Relaxed surfaces of Sr8Sb4OF2 (I4/mmm)

Miller indices refer to the conventional cell with roughly a = 5.0 Å, c = 36.0 Å. A slab's termination, or an adsorbate's site, needn't be the most stable one. Unless it was free, the lattice is the bulk crystal's, which may come from another functional.

A (001) slab (2 F, 1 O, 4 Sb and 8 Sr atoms), relaxed in r2SCAN+rVV10 with the first 4 atoms held:
15
Lattice="4.9092 0 0 0 4.9092 0 0 0 30.5335" pbc="T T F"
Sb 2.455 2.455 13.041
Sr 0 0 13.618
Sr 2.455 2.455 16.35
Sb 0 0 17.023
Sr 0 0 7.823
Sb 2.455 2.455 8.21
O 0 0 10.438
Sr 2.455 0 10.59
Sr 0 2.455 10.59
F 2.455 2.455 18.814
Sr 2.455 0 19.589
Sr 0 2.455 19.589
F 0 0 20.374
Sb 2.455 2.455 22.183
Sr 0 0 22.787

A (001) slab (2 F, 1 O, 4 Sb and 8 Sr atoms), relaxed in r2SCAN+rVV10:
15
Lattice="4.9092 0 0 0 4.9092 0 0 0 33.2647" pbc="T T F"
Sr 0 2.455 8.228
F 2.455 2.455 8.294
Sb 0 0 10.349
Sr 2.455 2.455 10.906
Sr 0 0 13.699
Sb 2.455 2.455 14.244
O 0 0 16.632
Sr 2.455 0 16.632
Sr 0 2.455 16.632
Sb 2.455 2.455 19.021
Sr 0 0 19.566
Sr 2.455 2.455 22.359
Sb 0 0 22.916
Sr 0 2.455 25.036
F 2.455 2.455 24.971

A (112) slab (6 F, 3 O, 12 Sb and 24 Sr atoms), relaxed in r2SCAN+rVV10:
45
Lattice="6.9427 0 0 0 18.1988 0 0 0 25.6229" pbc="T T F"
Sr 1.946 0.33 7.878
F 3.429 9.919 8.116
Sb 6.898 11.835 8.41
Sr 3.414 12.418 8.458
Sb 3.362 15.746 8.918
Sr 6.889 14.969 9.012
O 0.256 0.388 9.431
Sr 1.649 9.234 9.433
Sr 5.212 9.247 9.438
Sb 3.456 2.381 9.869
Sr 6.925 2.794 10.042
Sb 6.912 6.308 10.437
Sr 3.441 5.513 10.64
F 3.435 7.992 10.768
Sr 5.224 17.908 10.848
Sr 1.77 17.864 11.167
F 6.921 9.539 11.391
Sb 3.452 11.262 11.693
Sr 6.936 11.946 11.888
Sr 3.511 14.725 12.264
Sb 6.92 15.234 12.344
Sr 1.721 8.437 12.811
Sr 5.184 8.437 12.811
O 3.573 17.537 12.811
Sb 6.92 1.64 13.279
Sr 3.511 2.15 13.359
Sr 6.936 4.929 13.735
Sb 3.452 5.612 13.93
F 6.921 7.336 14.231
Sr 1.77 17.209 14.456
Sr 5.224 17.166 14.775
F 3.435 8.883 14.855
Sr 3.441 11.362 14.983
Sb 6.912 10.566 15.186
Sr 6.925 14.08 15.581
Sb 3.456 14.493 15.754
Sr 1.649 7.64 16.19
Sr 5.212 7.628 16.184
O 0.256 16.486 16.192
Sr 6.889 1.906 16.611
Sb 3.362 1.128 16.705
Sr 3.414 4.456 17.165
Sb 6.898 5.039 17.213
F 3.429 6.955 17.507
Sr 1.946 16.545 17.744

A (110) slab (6 F, 3 O, 12 Sb and 24 Sr atoms), relaxed in r2SCAN+rVV10:
45
Lattice="6.9427 0 0 -3.4714 17.8647 0 0 0 25.8141" pbc="T T F"
Sr 1.935 0.073 7.861
Sr 1.666 8.876 7.984
O 0.251 0.334 9.392
Sb 3.473 2.412 9.412
Sb 0.055 6.313 9.423
Sb 3.342 11.497 9.426
Sb -0.114 15.459 9.411
F 3.279 8.035 9.504
F 0.115 9.804 9.514
Sr 0.009 2.891 9.568
Sr 3.381 14.753 9.617
Sr 3.483 5.61 9.706
Sr -0.103 12.214 9.712
Sr 5.227 0.028 10.922
Sr 5.181 8.886 10.894
Sr 1.771 0.03 11.231
Sr 1.709 8.915 11.273
O 3.578 0.024 12.907
Sb -0.008 2.364 12.907
Sr 3.531 2.854 12.907
Sr 0.002 5.699 12.907
Sb 3.49 6.329 12.907
F -0.045 8.18 12.907
F 3.467 9.66 12.907
Sb -0.047 11.536 12.907
Sr 3.458 12.109 12.907
Sr 0.027 15.028 12.907
Sb 3.442 15.499 12.907
Sr 1.709 8.915 14.541
Sr 1.771 0.03 14.583
Sr 5.227 0.028 14.892
Sr 5.181 8.886 14.92
Sr 3.483 5.61 16.108
Sr -0.103 12.214 16.102
Sr 0.009 2.891 16.246
Sr 3.381 14.753 16.197
F 3.279 8.035 16.31
F 0.115 9.804 16.3
O 0.251 0.334 16.422
Sb 3.473 2.412 16.402
Sb 0.055 6.313 16.391
Sb 3.342 11.497 16.388
Sb -0.114 15.459 16.403
Sr 1.666 8.876 17.83
Sr 1.935 0.073 17.953

A (114) slab (16 F, 8 O, 32 Sb and 64 Sr atoms), relaxed in r2SCAN+rVV10:
120
Lattice="13.8854 0 0 3.4714 19.1663 0 0 0 28.3424" pbc="T T F"
O 13.885 0.471 8.066
F 3.473 10.054 8.217
F 10.413 10.051 8.228
Sr 13.885 2.653 8.608
Sb 3.69 2.127 8.661
Sb 10.197 2.126 8.665
Sb 6.951 11.906 8.894
Sb 13.877 11.898 8.887
Sr 6.943 2.987 8.952
Sr 10.416 12.436 9.006
Sr 3.469 12.451 8.988
Sr 5.201 18.578 8.96
Sr 15.627 18.578 8.962
Sr 1.691 9.145 9.38
Sr 8.637 9.15 9.41
Sr 12.195 9.131 9.384
Sr 5.249 9.163 9.405
Sr 8.631 18.466 9.361
Sr 12.197 18.466 9.363
Sr 3.43 5.177 9.875
Sr 10.457 5.175 9.883
Sb 13.888 6.026 9.873
Sb 6.942 6.094 9.937
Sb 3.471 15.632 9.969
Sb 10.414 15.645 10.03
Sr 6.927 14.976 10.094
Sr 13.901 14.974 10.093
F 3.466 7.616 10.468
F 10.421 7.606 10.462
O 6.981 17.52 10.671
O 13.847 17.516 10.671
F 13.885 9.043 11.356
F 6.942 9.067 11.38
Sb 6.943 0.884 11.733
Sb 13.885 0.94 11.759
Sr 3.434 1.602 11.981
Sr 10.451 1.605 11.986
Sb 3.468 10.692 12.004
Sb 10.417 10.658 12.013
Sr 13.896 11.334 12.244
Sr 6.931 11.345 12.256
Sr 5.184 17.271 12.383
Sr 15.643 17.27 12.383
Sr 1.744 7.683 12.52
Sr 5.2 7.686 12.535
Sr 8.685 7.691 12.55
Sr 12.141 7.69 12.536
Sr 8.679 17.196 12.582
Sr 12.151 17.195 12.582
Sr 13.884 4.081 12.881
Sr 6.944 4.058 12.981
Sr 3.47 13.981 13.143
Sb 3.476 4.717 13.183
Sb 10.411 4.72 13.192
Sr 10.415 13.795 13.191
Sb 13.86 14.425 13.448
Sb 6.968 14.43 13.45
F 13.886 6.369 13.842
F 6.943 6.363 13.868
O 3.47 16.513 14.059
O 10.415 16.79 14.283
F 3.471 7.774 14.474
F 10.413 7.768 14.5
Sb 6.917 18.873 14.892
Sb 13.911 18.878 14.895
Sr 6.944 0.155 15.199
Sr 13.885 0.342 15.152
Sb 6.938 9.42 15.159
Sb 13.889 9.416 15.15
Sr 3.47 10.078 15.362
Sr 10.416 10.056 15.462
Sr 1.729 6.446 15.792
Sr 12.159 6.447 15.807
Sr 5.214 6.451 15.808
Sr 8.67 6.454 15.823
Sr 5.207 16.107 15.761
Sr 15.62 16.108 15.76
Sr 8.701 16.032 15.96
Sr 12.127 16.033 15.96
Sr 3.483 2.791 16.086
Sr 10.403 2.803 16.099
Sb 6.946 3.445 16.338
Sb 13.882 3.479 16.329
Sr 6.98 12.534 16.362
Sr 13.849 12.532 16.356
Sb 10.415 13.197 16.584
Sb 3.471 13.253 16.609
F 3.472 5.07 16.962
F 10.414 5.094 16.987
O 6.905 15.783 17.671
O 13.924 15.787 17.672
F 6.948 6.521 17.874
F 13.879 6.53 17.88
Sr 6.958 18.327 18.248
Sr 13.869 18.329 18.249
Sb 3.471 17.657 18.312
Sb 3.472 8.042 18.405
Sb 10.415 17.671 18.374
Sb 10.412 8.11 18.47
Sr 6.984 8.959 18.467
Sr 13.842 8.962 18.459
Sr 1.777 4.987 18.932
Sr 5.166 4.974 18.937
Sr 8.724 4.992 18.962
Sr 12.105 5.006 18.958
Sr 5.254 14.837 18.981
Sr 15.574 14.837 18.98
Sr 13.883 1.701 19.337
Sr 6.945 1.686 19.355
Sb 3.463 2.231 19.449
Sr 3.471 11.15 19.39
Sr 8.684 14.725 19.382
Sr 12.144 14.725 19.38
Sb 10.423 2.238 19.455
Sr 10.415 11.483 19.734
Sb 6.725 12.01 19.681
Sb 14.103 12.01 19.678
F 6.941 4.083 20.125
F 13.887 4.085 20.115
O 10.415 13.666 20.277
